Relaxed structures: amorphous Zr54Ti21Fe18Ni7

A learned potential made each cell by melting and quenching, and DFT then relaxed it at 0 K.

A cell of the glass, with its volume free (18 Fe, 7 Ni, 21 Ti and 54 Zr atoms), relaxed in r2SCAN:
100
Lattice="12.3429 0 0 0 12.3429 0 0 0 12.3429" pbc="T T T"
Fe 9.956 0.14 0.183
Zr 7.188 0.449 0.17
Fe 11.499 2.725 0.207
Zr 7.337 4.361 0.329
Zr 2.255 5.815 0.617
Ti 6.964 7.33 0.721
Ni 10.83 8.199 0.786
Zr 10.375 4.969 0.932
Zr 4.284 8.331 1.042
Zr 1.048 8.764 1.522
Zr 3.593 3.147 1.616
Ni 1.62 11.203 1.58
Zr 4.103 12.235 1.631
Zr 11.976 0.503 1.757
Ti 5.199 5.544 1.79
Ti 10.456 10.352 1.928
Zr 0.558 3.534 2.236
Zr 9.534 2.271 2.281
Ti 9.14 7.549 2.348
Ni 8.674 11.943 2.31
Zr 6.516 10.359 2.374
Zr 6.395 2.277 2.524
Zr 12.009 6.505 2.907
Zr 2.866 6.359 3.288
Zr 7.875 4.99 3.36
Zr 3.385 9.689 3.403
Fe 10.908 8.856 3.542
Ti 2.023 0.856 3.551
Fe 4.151 1.694 3.739
Zr 6.176 7.551 3.691
Ni 5.211 4.259 3.797
Ti 0.394 10.674 3.789
Ni 10.528 4.623 3.925
Ti 8.695 9.599 4.231
Zr 10.299 12.176 4.386
Zr 7.26 0.165 4.59
Ti 4.396 11.87 4.722
Zr 2.571 3.519 4.773
Zr 12.056 2.308 4.872
Zr 1.257 8.119 4.887
Zr 8.957 2.752 5.133
Fe 6.289 10.022 5.196
Zr 9.844 6.78 5.304
Ti 0.323 5.108 5.578
Zr 4.586 5.695 5.726
Zr 5.458 2.491 5.774
Ni 0.24 12.32 5.856
Zr 4.257 8.676 6.123
Zr 11.15 9.635 6.179
Zr 1.89 10.46 6.347
Ti 7.319 4.878 6.433
Ti 7.324 7.886 6.362
Zr 2.637 1.073 6.569
Ni 12.015 7.096 6.705
Fe 5.741 11.877 6.831
Zr 8.391 10.834 6.931
Ti 2.205 6.541 7.17
Zr 10.252 4.398 7.314
Zr 10.744 0.747 7.43
Zr 7.783 1.663 7.707
Fe 6.001 9.478 7.802
Zr 0.542 2.977 8.01
Fe 8.398 6.358 8.032
Zr 3.379 3.896 8.086
Fe 5.885 3.779 8.162
Zr 5.528 6.59 8.412
Ti 5.021 1.4 8.584
Fe 0.336 5.584 8.592
Ti 10.661 7.247 8.628
Zr 3.851 10.936 8.563
Fe 3.515 8.254 8.827
Zr 0.935 8.777 8.932
Ti 10.724 10.329 8.88
Zr 1.067 11.922 8.927
Fe 9.75 2.441 9.15
Zr 8.115 8.74 9.22
Fe 2.657 1.604 9.604
Zr 6.703 11.509 9.602
Zr 7.749 4.473 9.712
Ti 2.352 6.163 9.827
Fe 7.037 1.817 10.184
Zr 10.915 4.437 10.226
Ti 9.277 12.182 10.277
Zr 11.743 1.308 10.46
Fe 10.463 8.745 10.525
Ti 5.304 8.891 10.566
Fe 7.015 6.979 10.691
Zr 1.473 3.714 11.045
Ti 4.456 0.193 11.052
Zr 4.887 2.985 11.114
Fe 2.542 8.014 11.217
Zr 4.828 5.95 11.28
Ti 9.262 6.931 11.431
Zr 12.265 7.012 11.383
Zr 2.672 10.467 11.529
Ti 9.165 2.373 11.625
Zr 11.882 10.576 11.593
Zr 8.418 9.834 12.09
Zr 1.902 1.123 12.23
Fe 5.645 10.586 12.226

A cell of the glass, with its volume free (18 Fe, 7 Ni, 21 Ti and 54 Zr atoms), relaxed in r2SCAN:
100
Lattice="12.3447 0 0 0 12.3447 0 0 0 12.3447" pbc="T T T"
Fe 5.576 1.925 0.096
Zr 10.829 7.573 0.335
Fe 7.439 6.932 0.499
Zr 6.44 4.579 0.636
Zr 3.179 3.641 0.839
Ti 0.205 4.787 0.756
Zr 2.787 9.969 0.873
Ni 0.066 9.667 0.967
Zr 7.525 0.351 1.074
Zr 3.201 0.692 1.107
Zr 10.47 1.622 1.12
Ti 5.593 8.576 1.164
Zr 9.478 4.878 1.338
Zr 10.147 10.688 1.272
Ti 4.147 6.294 1.398
Ni 7.348 10.173 1.355
Zr 1.358 7.431 1.689
Fe 8.086 2.791 1.764
Ni 0.504 12.15 1.851
Zr 8.599 7.927 2.488
Ti 5.875 2.291 2.611
Zr 0.848 2.411 2.592
Zr 5.167 11.336 2.865
Ti 6.408 6.334 2.964
Ti 2.199 5.182 3.201
Ti 1.139 10.134 3.224
Fe 4.828 4.612 3.334
Zr 11.564 5.881 3.441
Ni 2.725 11.965 3.378
Zr 11.033 8.855 3.565
Ti 8.73 1.353 3.654
Ti 3.419 2.58 3.699
Zr 3.978 8.271 3.667
Fe 6.406 9.019 3.651
Zr 8.292 10.832 3.718
Ti 7.991 4.159 3.839
Ti 10.649 3.209 3.851
Zr 11.266 12.089 3.905
Ni 9.161 6.238 4.455
Fe 6.61 0.803 4.588
Ti 1.394 0.883 4.901
Zr 1.35 7.544 4.967
Ti 4.389 0.535 5.416
Ti 6.375 7.292 5.432
Zr 0.918 4.058 5.547
Zr 5.866 3.25 5.618
Zr 3.82 5.765 5.625
Fe 10.418 4.373 5.809
Zr 2.637 10.548 5.842
Zr 8.915 8.563 5.857
Zr 6.111 10.359 5.876
Fe 3.37 3.216 6.071
Ti 8.667 2.624 6.197
Zr 9.336 11.756 6.296
Zr 11.945 9.63 6.372
Zr 11.313 1.847 6.465
Zr 8.081 5.372 6.689
Zr 11.161 6.489 6.762
Fe 12.332 12.047 6.824
Ti 6.72 0.713 7.081
Zr 2.318 1.196 7.392
Zr 4.307 8.313 7.396
Ni 0.017 4.288 7.909
Ti 5.426 5.232 7.968
Fe 4.751 2.22 8.057
Zr 1.454 7.408 8.122
Fe 7.149 3.028 8.348
Zr 7.255 7.702 8.325
Zr 2.568 4.213 8.418
Zr 4.483 11.423 8.383
Ti 9.152 1.125 8.706
Zr 9.922 3.868 8.699
Zr 7.904 10.728 8.66
Zr 1.498 10.775 8.71
Zr 10.296 8.453 8.943
Ti 10.984 11.403 8.933
Fe 3.732 6.461 8.955
Zr 0.057 1.842 9.313
Fe 7.134 4.972 9.646
Ni 5.905 9.527 9.674
Zr 6.372 0.84 10.015
Zr 12.049 5.743 10.096
Zr 3.136 1.404 10.423
Zr 4.972 3.753 10.431
Zr 3.489 8.959 10.36
Zr 8.915 6.046 10.712
Fe 10.575 1.537 10.819
Fe 1.432 3.792 10.781
Zr 5.647 6.865 10.792
Zr 0.548 8.749 10.813
Fe 2.775 11.26 10.947
Fe 10.594 10.004 11.082
Ti 9.171 11.952 11.105
Zr 8.244 2.836 11.245
Zr 2.555 6.084 11.183
Fe 10.916 3.777 11.447
Zr 8.043 9.098 11.426
Zr 0.204 11.825 11.657
Zr 5.314 11.111 11.811
Ti 0.737 2.251 12.137

A cell of the glass, with its volume free (18 Fe, 7 Ni, 21 Ti and 54 Zr atoms), relaxed in r2SCAN:
100
Lattice="12.36 0 0 0 12.36 0 0 0 12.36" pbc="T T T"
Zr 7.872 12.018 0.303
Zr 4.38 3.636 0.407
Ti 12.2 0.188 0.455
Ti 12.244 3.322 0.559
Zr 8.201 5.516 0.586
Fe 5.801 5.678 0.644
Fe 5.929 8.039 0.728
Zr 7.074 2.574 0.914
Fe 1.743 4.798 1.011
Zr 1.155 7.485 1.175
Zr 9.969 1.751 1.303
Zr 2.187 2.06 1.426
Zr 10.976 5.681 1.468
Zr 2.547 11.55 1.705
Zr 5.611 10.475 1.848
Ti 10.515 8.723 1.892
Ni 8.339 10.048 2.017
Fe 0.012 10.406 2.048
Zr 4.013 6.515 2.232
Ti 10.288 11.464 2.607
Fe 0.098 0.892 2.74
Zr 4.891 1.33 2.878
Zr 7.366 7.532 2.893
Zr 6.148 4.42 2.96
Zr 3.154 9.181 3.098
Zr 7.921 0.728 3.269
Zr 9.116 3.847 3.372
Ti 0.906 5.735 3.448
Zr 0.005 3.39 3.54
Ti 3.112 3.736 3.602
Fe 2.179 1.352 4.029
Zr 0.178 8.45 4.008
Zr 10.148 6.626 4.227
Ti 10.689 1.242 4.306
Zr 7.352 10.291 4.418
Zr 0.704 11.388 4.48
Zr 4.059 11.381 4.803
Ti 2.637 6.993 4.869
Ti 10.153 9.658 4.931
Zr 6.828 2.65 5.399
Ti 7.74 5.593 5.439
Zr 5.171 8.256 5.467
Ni 6.207 0.066 5.55
Zr 4.827 5.024 5.732
Fe 7.862 8.131 5.847
Ni 9.248 2.513 5.878
Zr 0.475 1.807 6.128
Zr 3.882 1.842 6.053
Ti 10.914 4.218 6.053
Ti 2.003 4.437 6.05
Ti 0.176 6.467 6.08
Zr 9.06 12.227 6.24
Zr 2.177 9.381 6.532
Fe 2.015 12.068 6.578
Fe 11.902 8.72 6.733
Fe 3.217 6.566 6.971
Fe 9.266 9.674 7.181
Zr 9.852 7.063 7.302
Zr 11.705 11.22 7.45
Zr 6.676 10.152 7.479
Ti 6.726 0.97 7.779
Fe 5.756 3.418 7.828
Zr 6.593 6.6 7.936
Ni 2.746 2.886 8.013
Zr 8.451 3.96 7.972
Zr 4.107 11.551 8.009
Zr 10.531 1.63 8.492
Zr 0.402 3.861 8.569
Zr 1.2 7.077 8.621
Zr 3.803 5.035 8.787
Ni 10.769 5.257 8.785
Zr 1.364 0.9 8.888
Zr 4.115 8.357 8.918
Fe 8.08 8.506 9.162
Zr 8.928 11.277 9.407
Zr 1.696 10.223 9.509
Zr 11.072 8.916 9.643
Fe 6.199 12.166 9.58
Zr 4.488 1.869 9.807
Ti 9.068 6.41 10.177
Fe 11.803 11.751 10.217
Zr 7.693 1.706 10.409
Zr 6.478 4.438 10.43
Fe 3.815 11.417 10.679
Ti 6.259 7.22 10.828
Zr 6.095 10.162 10.826
Fe 12.317 2.058 10.859
Ti 2.033 3.445 10.934
Zr 9.974 3.634 10.908
Fe 1.251 8.056 10.897
Zr 12.282 5.775 11.114
Ni 10.078 0.866 11.166
Ti 2.107 0.398 11.432
Zr 3.254 6.266 11.466
Ni 11.086 7.891 12.045
Zr 8.504 8.597 12.079
Ti 0.419 9.892 12.105
Ti 10.279 10.768 12.098
Zr 3.548 9.139 12.171
Ti 4.964 0.391 12.314

A cell of the glass, with its volume free (18 Fe, 7 Ni, 21 Ti and 54 Zr atoms), relaxed in r2SCAN:
100
Lattice="12.326 0 0 0 12.326 0 0 0 12.326" pbc="T T T"
Zr 9.241 3.648 0.288
Zr 9.484 0.483 0.354
Zr 7.205 8.274 0.366
Zr 11.58 5.338 0.733
Ti 1.983 3.652 0.889
Ti 0.087 8.348 0.887
Zr 4.622 0.502 1.088
Fe 9.915 8.037 1.151
Zr 11.792 11.24 1.239
Ti 2.281 10.909 1.376
Fe 8.514 10.485 1.486
Zr 7.206 2.128 1.614
Fe 2.54 8.558 1.594
Zr 11.911 2.214 1.771
Ni 2.315 1.428 1.948
Ti 8.529 6.06 1.894
Zr 5.054 9.721 2.165
Zr 4.484 3.474 2.345
Zr 2.048 6.113 2.381
Zr 5.372 6.594 2.373
Fe 6.989 4.283 2.688
Zr 7.014 11.851 3.148
Zr 10.163 9.791 3.232
Ni 12.167 4.511 3.308
Zr 9.866 0.584 3.465
Zr 9.534 3.779 3.57
Zr 10.946 6.744 3.564
Zr 7.628 8.561 3.622
Zr 0.808 9.189 3.605
Zr 0.934 0.158 3.745
Fe 3.06 10.444 3.701
Zr 4.024 0.558 4.064
Zr 1.814 3.377 4.152
Ti 3.423 8.055 4.249
Ti 7.21 5.654 4.567
Zr 6.633 2.501 4.718
Zr 4.329 5.12 4.884
Fe 5.658 7.544 4.916
Zr 5.256 10.115 5.248
Zr 11.591 2.069 5.445
Ti 1.495 6.485 5.397
Fe 9.276 6.5 5.539
Zr 11.381 11.034 5.62
Fe 8.98 1.728 5.707
Fe 4.07 2.705 5.72
Fe 9.295 8.856 5.722
Ti 2.391 10.922 6.004
Zr 8.139 11.456 5.955
Fe 1.619 8.697 6.112
Zr 11.589 4.932 6.321
Ti 11.465 8.047 6.268
Ti 2.228 1.409 6.359
Ti 8.594 4.157 6.453
Zr 5.224 0.665 6.985
Ni 6.688 5.914 7.044
Zr 7.068 8.48 7.117
Fe 0.448 0.016 7.233
Zr 4.14 7.246 7.249
Ti 5.497 3.799 7.303
Zr 2.329 4.37 7.276
Ni 4.72 10.597 7.66
Zr 10.204 0.414 7.871
Ni 10.136 3.211 7.893
Ti 7.721 1.858 8.047
Zr 9.429 6.634 8.14
Ti 0.344 10.017 8.117
Ni 2.696 9.22 8.225
Zr 9.71 9.758 8.223
Zr 1.049 6.954 8.341
Zr 0.327 2.145 8.566
Ti 3.555 2.316 8.793
Zr 2.486 11.831 8.901
Zr 7.174 11.424 8.985
Fe 5.714 2.275 9.391
Zr 7.706 4.254 9.446
Ti 6.478 6.785 9.591
Ti 4.368 4.913 9.733
Zr 5.014 9.348 9.739
Zr 11.215 4.796 9.789
Fe 3.301 7.15 9.75
Fe 7.85 8.686 9.905
Fe 9.094 0.084 10.226
Ti 9.94 2.173 10.181
Zr 11.458 7.91 10.338
Ti 4.759 0.137 10.433
Zr 11.866 11.883 10.406
Zr 1.683 3.771 10.453
Zr 1.807 9.518 10.848
Ti 7.181 1.64 11.018
Zr 9.081 6.42 11.292
Zr 9.618 9.964 11.508
Ni 11.897 2.561 11.607
Ti 4.274 2.741 11.58
Zr 1.554 6.472 11.605
Zr 1.887 0.9 11.755
Zr 4.284 7.659 12.099
Fe 4.033 10.506 12.053
Zr 6.74 11.157 12.087
Zr 6.368 4.866 12.266
Fe 3.759 5.029 12.277

A cell of the glass, with its volume free (18 Fe, 7 Ni, 21 Ti and 54 Zr atoms), relaxed in r2SCAN:
100
Lattice="12.3606 0 0 0 12.3606 0 0 0 12.3606" pbc="T T T"
Fe 7.018 0.416 0.128
Zr 9.527 1.282 0.112
Ti 6.302 4.891 0.185
Fe 10.733 8.439 0.362
Ti 9.972 10.79 0.408
Zr 0.012 0.264 0.452
Zr 0.333 6.715 0.455
Ti 2.466 11.094 0.903
Zr 1.123 3.456 0.954
Zr 5.135 9.841 1.284
Zr 8.072 8.677 1.436
Ti 9.246 4.276 1.461
Zr 4.92 0.358 1.842
Zr 4.104 3.522 1.816
Fe 7.798 6.043 1.772
Ti 2.571 8.405 1.948
Zr 7.105 2.498 2.02
Zr 5.248 6.837 2.139
Ni 2.446 1.311 2.187
Fe 11.749 4.751 2.318
Zr 11.941 9.743 2.333
Zr 7.928 11.742 2.379
Zr 10.175 6.935 2.537
Ni 10.607 12.074 2.558
Zr 10.977 2.26 2.846
Ti 2.383 5.76 2.822
Ni 0.323 7.284 2.935
Fe 6.431 4.848 3.309
Fe 9.325 9.74 3.544
Zr 1.018 12.359 3.643
Fe 3.826 8.251 3.838
Ti 3.478 10.635 3.848
Zr 6.19 9.543 4.048
Zr 1.53 3.229 4.118
Fe 4.166 4.322 4.25
Ni 6.302 0.182 4.314
Zr 8.906 4.455 4.347
Zr 3.894 1.246 4.683
Zr 1.238 8.686 4.724
Zr 11.982 5.653 4.79
Zr 7.918 7.296 4.751
Ti 10.728 11.242 4.874
Zr 8.76 1.068 4.973
Fe 11.693 1.052 5.046
Zr 6.406 2.981 5.126
Ti 5.013 6.405 5.082
Ti 10.662 8.507 5.177
Ti 2.446 5.899 5.661
Ti 10.926 2.961 5.81
Fe 5.377 11.037 5.885
Zr 3.682 8.821 6.424
Zr 8.196 10.448 6.362
Zr 0.787 11.068 6.436
Fe 6.217 8.359 6.599
Zr 3.929 3.463 6.736
Fe 0.579 4.48 6.652
Zr 1.137 1.782 6.83
Zr 9.959 6.131 6.878
Ti 3.481 11.741 6.883
Zr 6.059 0.827 7.194
Zr 6.612 5.51 7.269
Zr 0.655 7.229 7.373
Zr 10.461 0.422 7.555
Zr 8.495 3.004 7.64
Fe 3.583 6.362 7.649
Zr 11.079 9.588 8.095
Ti 11.29 3.959 8.485
Zr 7.972 7.998 8.511
Zr 5.758 10.281 8.526
Ni 6.129 2.939 8.613
Zr 1.805 4.424 8.663
Fe 0.635 12.023 8.78
Ti 4.864 7.547 8.944
Zr 2.295 9.94 8.937
Ni 8.816 10.574 8.924
Zr 3.331 1.373 9.142
Ti 9.11 5.438 9.379
Zr 7.872 0.47 9.726
Zr 4.584 4.67 9.748
Fe 10.102 2.068 9.761
Fe 6.884 5.394 9.929
Zr 11.525 6.831 9.895
Ti 2.103 7.09 9.925
Zr 0.38 1.948 10.196
Ti 10.852 11.822 10.274
Ti 9.629 8.928 10.727
Fe 1.739 11.767 10.89
Zr 8.155 3.342 11.017
Ni 0.993 4.874 10.959
Zr 4.594 11.666 11.006
Fe 2.998 3.469 11.297
Zr 0.266 9.556 11.277
Zr 5.526 2.194 11.381
Zr 6.357 7.509 11.398
Zr 3.46 8.937 11.449
Zr 7.284 10.438 11.422
Zr 11.028 4.157 11.674
Ti 9.069 6.415 11.964
Ti 2.776 1.342 12.052
Zr 3.322 5.962 12.339
